Relaxed structures: R3m RbIO3(11-20) on P-4m2 AlGaAs2(112) [zincblende (110)]

3 cells of RbIO3(11-20) on 2 of AlGaAs2(112), with [0001] along [11-1]; the film is strained by +3.3% and +3.3% in the plane and −1.8% along its normal. The learned potential PET-MAD placed the film on the substrate, for up to three pairs of terminations. DFT then relaxed up to 6 Å on each side of the interface, with the rest of the substrate held and the rest of the film rigid, and the same atoms of each slab alone.

The interface (22 Al, 44 As, 22 Ga, 18 I, 54 O and 18 Rb atoms), relaxed in r2SCAN+rVV10:
178
Lattice="0 8.0066 0 -11.3021 0 0 0 0 53.76" pbc="T T F"
As -7.258 1.961 6.988
As -1.607 1.961 6.988
As -7.23 5.956 6.997
As -1.579 5.956 6.997
Ga -6.07 3.949 7.673
Ga -0.419 3.949 7.673
Al -6.07 7.971 7.662
Al -0.419 7.971 7.662
Ga -8.463 1.949 9.146
Ga -2.812 1.949 9.146
Al -8.463 5.964 9.121
Al -2.811 5.964 9.121
As -9.878 3.96 9.246
As -4.227 3.96 9.246
As -9.885 7.957 9.232
As -4.234 7.957 9.232
As -7.082 1.963 11.214
As -1.431 1.963 11.214
Al -5.661 3.962 11.242
Al -0.01 3.962 11.242
As -7.097 5.951 11.194
As -1.446 5.951 11.194
Ga -5.672 7.954 11.24
Ga -0.021 7.954 11.24
Al -8.477 1.95 13.223
Al -2.825 1.95 13.223
As -9.889 3.95 13.22
As -4.238 3.95 13.22
Ga -8.477 5.953 13.223
Ga -2.825 5.953 13.223
As -9.889 7.957 13.225
As -4.238 7.957 13.225
As -7.064 1.955 15.222
As -1.413 1.955 15.222
Ga -5.651 3.959 15.224
Ga 0 3.959 15.224
As -7.064 5.963 15.226
As -1.413 5.963 15.226
Al -5.651 7.962 15.224
Al 0 7.962 15.224
Ga -8.477 1.965 17.226
Ga -2.825 1.965 17.226
As -9.889 3.969 17.228
As -4.238 3.969 17.228
Al -8.477 5.968 17.226
Al -2.825 5.968 17.226
As -9.889 7.968 17.224
As -4.238 7.968 17.224
As -7.064 1.974 19.23
As -1.413 1.974 19.23
Al -5.651 3.974 19.227
Al 0 3.974 19.227
As -7.064 5.973 19.225
As -1.413 5.973 19.225
Ga -5.651 7.977 19.227
Ga 0 7.977 19.227
Al -8.477 1.98 21.229
Al -2.825 1.98 21.229
As -9.889 3.979 21.227
As -4.238 3.979 21.227
Ga -8.477 5.983 21.229
Ga -2.825 5.983 21.229
As -9.889 7.987 21.231
As -4.238 7.987 21.231
As -1.423 1.934 23.246
As -7.075 1.965 23.246
Ga -5.654 3.962 23.21
Ga -0.038 3.958 23.212
As -7.048 5.976 23.222
As -1.444 5.973 23.248
Al -11.301 7.949 23.203
Al -5.63 7.984 23.269
Ga -8.53 1.996 25.24
As -4.213 3.933 25.185
As -9.944 3.975 25.213
Al -2.89 5.986 25.247
As -9.798 7.904 25.165
Ga -2.788 1.947 25.308
Al -8.393 5.854 25.263
As -4.287 7.989 25.348
Ga -0.353 0.019 26.657
Al -5.672 3.803 27.117
Al -0.161 4.032 27.118
Ga -6.045 7.892 27.127
As -7.291 1.971 27.333
As -7.173 5.763 27.339
As -1.578 6.039 27.335
As -1.484 1.97 27.436
O -4.369 3.417 28.353
O -10.584 4.281 28.743
O -5.521 7.963 29.118
I -10.943 5.759 29.831
I -3.774 3.959 30.027
Rb -10.268 1.927 30.141
I -6.62 1.01 30.198
Rb -2.922 7.86 30.191
O -8.148 0.043 30.33
O -2.698 2.655 30.618
O -1.2 5.339 30.606
Rb -7.14 5.416 30.572
O -5.278 3.441 30.858
O -9.858 5.25 31.194
O -5.849 0.366 31.739
O -0.332 0.195 31.965
O -8.069 2.729 31.983
O -3.992 5.74 31.99
I -1.128 1.113 33.316
I -8.752 3.721 33.333
Rb -8.664 7.855 33.3
O -2.742 0.292 33.369
Rb -1.22 5.287 33.417
O -6.481 5.643 33.351
I -4.891 6.534 33.359
Rb -4.984 2.56 33.472
O -10.374 2.922 33.5
O -0.324 0.315 34.736
O -7.859 2.984 34.736
O -4.091 5.653 34.736
O -5.977 0.314 35.104
O -2.209 2.982 35.104
O -9.744 5.651 35.104
O -8.494 0.236 36.47
I -6.865 1.117 36.47
Rb -10.618 2.562 36.471
O -4.727 2.905 36.47
I -3.098 3.786 36.47
Rb -6.851 5.231 36.471
O -0.959 5.574 36.47
I -10.633 6.455 36.47
Rb -3.084 7.899 36.471
O -5.975 0.315 37.837
O -2.208 2.984 37.837
O -9.743 5.653 37.837
O -0.326 0.314 38.205
O -7.861 2.982 38.205
O -4.093 5.651 38.205
O -2.843 0.236 39.571
I -1.214 1.117 39.571
Rb -4.967 2.562 39.572
O -10.378 2.905 39.571
I -8.749 3.786 39.571
Rb -1.2 5.231 39.572
O -6.61 5.574 39.571
I -4.982 6.455 39.571
Rb -8.735 7.899 39.572
O -0.324 0.315 40.938
O -7.859 2.984 40.938
O -4.091 5.653 40.938
O -5.977 0.314 41.306
O -2.209 2.982 41.306
O -9.744 5.651 41.306
Rb -3.087 0.004 42.657
O -8.441 0.301 42.656
I -6.834 1.182 42.679
Rb -10.622 2.673 42.657
O -4.673 2.97 42.656
I -3.067 3.85 42.679
Rb -6.855 5.342 42.657
O -0.906 5.639 42.656
I -10.601 6.519 42.679
O -6.078 0.357 44.131
O -2.311 3.026 44.131
O -9.845 5.695 44.131
O -0.459 0.486 44.161
O -7.993 3.155 44.161
O -4.226 5.823 44.161
Rb -4.907 2.5 45.722
Rb -1.139 5.168 45.722
Rb -8.674 7.837 45.722
O -2.76 0.207 45.773
I -1.077 0.928 45.82
O -10.295 2.876 45.773
I -8.611 3.597 45.82
O -6.528 5.545 45.773
I -4.844 6.266 45.82
O -7.691 2.383 46.805
O -3.923 5.052 46.805
O -0.156 7.721 46.805

The strained slab of R3m RbIO3(11-20) alone (18 I, 54 O and 18 Rb atoms), relaxed in r2SCAN+rVV10:
90
Lattice="0 8.0066 0 -11.3021 0 0 0 0 30.72" pbc="T T F"
O -2.032 2.25 6.599
O -9.567 4.919 6.599
O -5.8 7.588 6.598
O -8.377 0.021 7.649
I -6.716 0.762 7.598
O -4.609 2.689 7.648
I -2.949 3.431 7.598
O -0.842 5.359 7.648
I -10.484 6.1 7.598
Rb -10.53 2.339 7.676
Rb -6.762 5.009 7.676
Rb -2.995 7.677 7.676
O -6.089 0.29 9.228
O -2.322 2.959 9.228
O -9.857 5.628 9.228
O -0.375 0.173 9.269
O -7.909 2.842 9.269
O -4.142 5.51 9.269
O -2.724 0.109 10.723
I -1.131 0.988 10.712
O -10.258 2.778 10.723
I -8.666 3.657 10.712
O -6.491 5.447 10.723
I -4.899 6.325 10.712
Rb -4.929 2.465 10.751
Rb -1.162 5.134 10.751
Rb -8.697 7.803 10.751
O -0.29 0.125 12.08
O -7.825 2.794 12.08
O -4.058 5.462 12.08
O -5.943 0.123 12.448
O -2.176 2.792 12.448
O -9.711 5.461 12.448
O -8.46 0.045 13.814
I -6.832 0.926 13.814
Rb -10.585 2.371 13.815
O -4.693 2.714 13.814
I -3.064 3.595 13.814
Rb -6.817 5.04 13.815
O -0.926 5.383 13.814
I -10.599 6.264 13.814
Rb -3.05 7.709 13.815
O -5.942 0.125 15.181
O -2.174 2.794 15.181
O -9.709 5.462 15.181
O -0.292 0.123 15.549
O -7.827 2.792 15.549
O -4.06 5.461 15.549
O -2.81 0.045 16.915
I -1.181 0.926 16.915
Rb -4.934 2.371 16.916
O -10.344 2.714 16.915
I -8.716 3.595 16.915
Rb -1.167 5.04 16.916
O -6.577 5.383 16.915
I -4.948 6.264 16.915
Rb -8.701 7.709 16.916
O -0.29 0.125 18.282
O -7.825 2.794 18.282
O -4.058 5.462 18.282
O -5.943 0.123 18.65
O -2.176 2.792 18.65
O -9.711 5.461 18.65
O -8.407 0.111 20
I -6.8 0.991 20.023
Rb -10.588 2.482 20.002
O -4.64 2.78 20
I -3.033 3.66 20.023
Rb -6.821 5.151 20.002
O -0.873 5.448 20
I -10.568 6.329 20.023
Rb -3.054 7.82 20.002
O -6.044 0.167 21.475
O -0.425 0.295 21.506
O -2.277 2.836 21.475
O -7.96 2.964 21.506
O -9.812 5.504 21.475
O -4.192 5.633 21.506
O -2.727 0.017 23.117
Rb -4.873 2.309 23.066
O -10.261 2.686 23.117
Rb -1.105 4.978 23.066
O -6.494 5.354 23.117
Rb -8.64 7.647 23.066
I -1.043 0.737 23.164
I -8.578 3.406 23.164
I -4.81 6.075 23.164
O -7.657 2.192 24.149
O -3.89 4.861 24.149
O -0.122 7.53 24.149
